Relaxed structures from a DFT study of interstitial F in amorphous InGaZnO4 of low density (5.53 g/cm³)

They can include metastable forms and reference structures, such as a clean host or a free molecule. Learned potentials proposed many of the starting structures, and made any amorphous part.

A periodic cell (FGa24In24O96Zn24, charge -1), relaxed in r2SCAN:
169
Lattice="12.9385 0 0 0 12.9385 0 0 0 12.9385" pbc="T T T"
O 9.149 11.571 0.013
O 10.389 4.265 0.097
O 4.835 4.973 0.057
O 1.06 8.099 0.288
Ga 7.39 11.115 0.365
O 4.037 9.862 0.492
Ga 3.06 0.498 0.578
O 9.71 7.23 0.585
O 1.234 0.015 0.717
O 5.648 2.093 0.825
O 7.462 5.016 0.848
O 2.228 5.272 0.822
Ga 9.411 0.301 0.937
Zn 0.683 1.916 0.964
O 12.833 3.735 0.996
O 2.745 2.325 1.198
O 5.601 7.528 1.377
In 12.794 11.446 1.414
O 11.191 12.862 1.403
Zn 6.2 3.745 1.624
Zn 10.797 8.283 1.601
In 4.063 6.132 1.657
O 1.711 10.24 1.681
O 4.245 12.623 1.663
O 7.738 12.832 1.802
In 10.949 3.472 1.974
O 6.887 10.31 1.963
Ga 0.847 4.87 2.087
In 8.612 6.213 2.115
O 11.938 9.569 2.202
In 1.065 8.267 2.395
In 3.679 10.756 2.394
In 5.889 0.798 2.511
O 9.759 1.837 2.524
O 12.912 6.447 2.521
Ga 6.317 8.722 2.646
F 12.675 1.79 2.708
O 4.628 4.392 2.823
Ga 3.263 3.074 2.873
O 2.894 7.303 2.895
O 9.321 4.491 3.013
Zn 11.079 0.335 3.343
O 6.901 2.679 3.283
O 10.276 7.221 3.286
O 1.741 3.922 3.443
O 7.451 7.453 3.398
Zn 7.79 11.583 3.353
O 4.275 1.786 3.708
Ga 8.693 2.879 3.69
O 11.949 4.268 3.656
O 4.871 9.381 3.702
O 12.611 11.728 3.722
Ga 11.609 6.07 3.85
Ga 12.136 9.982 4.05
O 0.631 8.868 4.332
O 3.456 11.675 4.272
O 6.227 12.525 4.26
Zn 3.902 7.712 4.41
Zn 9.16 8.39 4.428
O 9.649 12.436 4.449
O 8.137 10.06 4.507
In 0.244 2.808 4.616
Ga 3.31 0.506 4.684
O 1.609 1.153 4.766
In 5.633 3.556 4.75
O 11.78 1.275 5.077
Zn 5.048 10.818 5.094
Zn 7.003 6.691 5.295
O 10.793 9.682 5.252
O 9.07 2.567 5.461
O 7.136 4.794 5.456
O 12.066 6.467 5.577
Ga 9.303 10.999 5.568
In 0.234 12.661 5.59
O 3.818 3.77 5.706
O 5.171 7.098 5.682
Zn 0.717 7.617 5.784
O 8.631 7.392 6.003
O 2.526 6.896 6.132
In 6.33 0.282 6.24
In 10.049 0.857 6.192
Zn 2.53 5.001 6.273
O 4.042 0.742 6.402
O 6.224 2.362 6.521
O 0.027 3.858 6.474
O 1.634 11.473 6.627
O 8.321 12.647 6.721
In 8.162 3.75 6.94
Ga 11.803 5.274 6.939
O 5.625 11.291 6.856
O 11.477 11.908 6.86
Ga 4.098 7.399 7.13
O 0.281 8.738 7.28
O 3.933 9.219 7.304
O 9.184 10.175 7.314
In 11.461 9.848 7.388
O 0.67 0.905 7.528
In 4.243 2.721 7.466
Ga 8.836 8.306 7.507
O 10.182 4.729 7.623
In 2.591 0.016 7.761
Zn 12.55 2.524 7.806
In 1.955 9.89 7.877
O 10.919 1.456 8.07
O 2.581 4.255 8.074
O 10.549 8.079 8.232
Zn 8.288 11.578 8.311
O 12.817 5.92 8.359
Ga 4.96 10.441 8.433
O 8.187 2.404 8.635
O 7.453 8.073 8.671
In 12.269 12.688 8.749
O 7.758 4.987 8.836
O 4.51 6.642 8.805
O 3.328 1.52 8.992
Zn 0.246 7.676 9.004
O 3.356 11.353 8.956
O 5.258 3.72 9.054
Ga 1.126 4.811 9.074
O 12.626 10.629 9.141
Zn 6.518 6.448 9.265
O 2.049 8.366 9.281
O 6.574 11.152 9.334
Ga 9.588 5.003 9.375
O 0.231 3.284 9.613
Ga 6.909 3.231 9.669
Zn 3.773 4.754 9.711
In 9.699 1.498 9.816
O 8.636 12.587 9.947
Ga 3.648 7.913 10.001
O 5.012 9.195 9.98
Ga 10.453 8.165 10.091
O 1.019 12.899 10.148
O 2.155 5.723 10.314
In 7.335 9.307 10.3
In 1.682 1.917 10.427
O 10.157 3.523 10.445
O 9.462 9.672 10.449
O 11.12 0.075 10.535
O 6.309 1.436 10.471
O 9.869 6.447 10.505
Ga 6.881 12.588 10.505
O 12.231 8.345 10.624
Zn 4.457 1.732 10.668
Zn 2.644 11.853 10.739
Ga 12.922 10.052 10.904
O 3.212 3.232 11.068
O 6.325 6.881 11.225
Zn 10.072 11.42 11.288
O 7.207 3.915 11.367
O 1.76 10.291 11.406
In 12.008 3.667 11.641
O 3.312 0.474 11.696
O 12.489 5.662 11.702
Zn 12.675 0.009 11.791
O 3.377 7.723 11.841
O 0.142 1.93 11.975
In 1.436 6.432 12.105
O 12.127 11.076 12.225
O 6.443 12.341 12.242
Zn 8.844 3.48 12.296
Ga 6.476 5.385 12.252
Zn 10.708 6.159 12.318
O 7.026 9.566 12.27
O 8.854 1.533 12.505
In 5.3 8.474 12.459
Zn 6.897 1.325 12.595
Zn 3.365 3.73 12.873
Ga 2.358 9.386 12.872

A periodic cell (FGa24In24O96Zn24, charge -1), relaxed in HSE06:
169
Lattice="12.9385 0 0 0 12.9385 0 0 0 12.9385" pbc="T T T"
O 9.137 11.556 0.013
O 10.386 4.25 0.09
O 4.822 4.96 0.068
O 1.095 8.076 0.287
Ga 7.386 11.086 0.351
O 4.039 9.84 0.502
Ga 3.05 0.488 0.572
O 9.724 7.217 0.601
O 1.224 0.007 0.715
O 2.22 5.26 0.824
O 5.662 2.079 0.856
O 7.433 5.03 0.874
Ga 9.397 0.272 0.951
Zn 0.682 1.913 0.966
O 12.814 3.724 1.011
O 2.744 2.313 1.197
O 5.577 7.511 1.388
In 12.791 11.441 1.413
O 11.165 12.826 1.435
Zn 10.809 8.273 1.621
Zn 6.205 3.732 1.651
In 4.061 6.101 1.671
O 1.712 10.227 1.673
O 4.238 12.615 1.655
O 7.731 12.823 1.821
O 6.896 10.281 1.947
In 10.933 3.479 1.974
Ga 0.84 4.852 2.09
In 8.615 6.21 2.106
O 11.962 9.563 2.203
In 1.095 8.248 2.384
In 3.664 10.758 2.382
In 5.878 0.788 2.524
O 12.931 6.439 2.529
O 9.771 1.85 2.553
Ga 6.306 8.708 2.639
F 12.692 1.767 2.716
O 4.621 4.375 2.834
Ga 3.26 3.06 2.873
O 2.906 7.279 2.893
O 9.312 4.492 3.001
O 6.901 2.672 3.313
O 10.288 7.201 3.288
Zn 11.081 0.34 3.358
O 1.734 3.899 3.437
O 7.451 7.442 3.383
Zn 7.764 11.559 3.35
O 11.949 4.264 3.644
O 4.258 1.77 3.708
Ga 8.695 2.889 3.702
O 4.867 9.39 3.688
O 12.629 11.722 3.734
Ga 11.629 6.064 3.851
Ga 12.193 9.971 4.043
O 0.674 8.849 4.316
O 3.442 11.682 4.253
O 6.218 12.52 4.261
Zn 3.896 7.734 4.411
Zn 9.156 8.349 4.416
O 8.217 10.052 4.463
O 9.663 12.446 4.497
In 0.228 2.803 4.617
Ga 3.289 0.506 4.69
O 1.595 1.157 4.798
In 5.639 3.547 4.766
O 11.775 1.275 5.091
Zn 5.02 10.835 5.09
Zn 7 6.683 5.296
O 10.863 9.664 5.256
O 9.077 2.601 5.472
O 7.122 4.79 5.483
Ga 9.409 10.949 5.517
O 12.077 6.451 5.576
In 0.219 12.664 5.6
O 3.836 3.768 5.719
O 5.174 7.115 5.678
Zn 0.716 7.616 5.79
O 8.611 7.417 6.014
O 2.542 6.91 6.134
In 6.323 0.292 6.23
In 10.027 0.874 6.189
Zn 2.574 5.02 6.28
O 4.027 0.74 6.403
O 6.204 2.359 6.524
O 12.93 3.843 6.468
O 1.625 11.48 6.629
O 5.623 11.307 6.846
O 8.284 12.773 6.772
Ga 11.801 5.271 6.945
O 11.487 11.898 6.866
In 8.159 3.758 6.952
Ga 4.112 7.419 7.126
O 0.295 8.755 7.279
O 3.941 9.238 7.273
O 9.185 10.213 7.273
In 11.484 9.858 7.402
O 0.661 0.89 7.545
In 4.245 2.714 7.469
Ga 8.832 8.35 7.5
O 10.177 4.745 7.633
In 2.58 0.022 7.752
Zn 12.553 2.514 7.805
In 1.981 9.89 7.841
O 10.918 1.446 8.054
O 2.576 4.267 8.073
O 10.539 8.126 8.228
O 12.829 5.93 8.348
Zn 8.276 11.615 8.272
Ga 4.959 10.466 8.414
O 8.187 2.442 8.651
O 7.478 8.098 8.688
O 7.751 4.999 8.845
O 4.516 6.661 8.796
In 12.262 12.686 8.751
O 3.348 11.363 8.936
O 3.309 1.525 8.979
Zn 0.266 7.689 9.005
O 5.246 3.701 9.066
Ga 1.123 4.815 9.074
O 12.59 10.642 9.159
Zn 6.532 6.479 9.283
O 2.072 8.385 9.254
O 6.578 11.183 9.322
Ga 9.577 5.001 9.38
O 0.236 3.288 9.609
Ga 6.9 3.244 9.684
Zn 3.762 4.757 9.703
In 9.705 1.502 9.774
O 5.028 9.215 9.928
O 8.643 12.606 9.938
Ga 3.666 7.941 9.984
Ga 10.444 8.179 10.084
O 1.012 12.911 10.152
O 2.143 5.726 10.318
In 7.322 9.355 10.284
In 1.671 1.921 10.42
O 10.162 3.513 10.441
O 9.447 9.678 10.45
O 11.117 0.094 10.524
O 6.303 1.442 10.486
O 9.884 6.452 10.491
Ga 6.895 12.608 10.497
Zn 4.44 1.724 10.648
O 12.222 8.356 10.614
Zn 2.63 11.852 10.725
Ga 12.912 10.059 10.909
O 3.192 3.223 11.065
O 6.298 6.86 11.243
Zn 10.058 11.437 11.279
O 7.217 3.923 11.376
O 1.749 10.289 11.409
In 12.004 3.665 11.645
O 3.313 0.462 11.697
O 12.496 5.645 11.722
Zn 12.672 0.018 11.781
O 3.391 7.747 11.813
O 0.143 1.945 11.972
In 1.439 6.412 12.11
O 7.002 9.55 12.25
O 12.129 11.086 12.23
O 6.459 12.32 12.226
Zn 8.858 3.441 12.277
Ga 6.464 5.37 12.27
Zn 10.696 6.146 12.306
In 5.301 8.445 12.477
Zn 6.888 1.291 12.618
O 8.841 1.518 12.552
Zn 3.354 3.719 12.869
Ga 2.369 9.377 12.857
